Relaxed surfaces of NMn2Ru6 (P-3m1)

Miller indices refer to the conventional cell with roughly a = 2.7 Å, c = 17.2 Å. A slab's termination, or an adsorbate's site, needn't be the most stable one. Unless it was free, the lattice is the bulk crystal's, which may come from another functional.

A (0001) slab (8 Mn, 4 N and 24 Ru atoms), relaxed in r2SCAN:
36
Lattice="4.7285 0 0 0 5.4832 0 0 0 31.6698" pbc="T T F"
N 4.725 0.132 7.503
N 2.361 3.979 7.501
Mn 3.963 4.181 8.335
Mn 1.599 5.412 8.336
Mn 3.912 1.42 8.458
Mn 1.549 2.689 8.456
Ru 0.803 1.358 10.59
Ru 3.168 2.753 10.59
Ru 0.789 4.118 10.56
Ru 3.154 5.477 10.561
Ru 3.932 1.37 12.654
Ru 1.567 2.744 12.655
Ru 3.94 4.115 12.659
Ru 1.576 5.479 12.657
Ru 3.146 0.001 14.764
Ru 0.783 1.369 14.76
Ru 3.148 2.743 14.763
Ru 0.782 4.111 14.766
Ru 3.939 1.372 16.903
Ru 1.573 2.74 16.906
Ru 3.938 4.115 16.909
Ru 1.575 5.483 16.905
Ru 3.145 0.005 19.012
Ru 0.781 1.368 19.01
Ru 3.154 2.739 19.014
Ru 0.789 4.114 19.015
Ru 1.567 0.006 21.109
Ru 3.932 1.365 21.109
Ru 1.553 2.73 21.08
Ru 3.918 4.125 21.08
Mn 3.172 2.794 23.214
Mn 0.809 4.063 23.211
Mn 3.122 0.071 23.333
Mn 0.758 1.303 23.335
N 2.36 1.503 24.168
N 4.724 5.351 24.166

A (0001) slab (4 Mn, 2 N and 12 Ru atoms), relaxed in r2SCAN with the first 8 atoms held:
18
Lattice="2.7416 0 0 0 4.7285 0 0 0 29.5307" pbc="T T F"
Ru 1.371 0.799 11.785
Ru 0 3.163 11.785
Ru 0 1.571 13.877
Ru 1.371 3.935 13.877
Ru 1.371 0.779 15.984
Ru 0 3.143 15.984
Ru 0 1.564 18.122
Ru 1.371 3.928 18.122
Mn 1.371 0.795 7.201
Mn 0 3.16 7.201
N 1.371 2.351 8.425
N 0 4.715 8.425
Mn 0 1.56 9.636
Mn 1.371 3.925 9.636
Ru 1.371 0.777 20.245
Ru 0 3.141 20.245
Ru 0 1.565 22.271
Ru 1.371 3.929 22.271
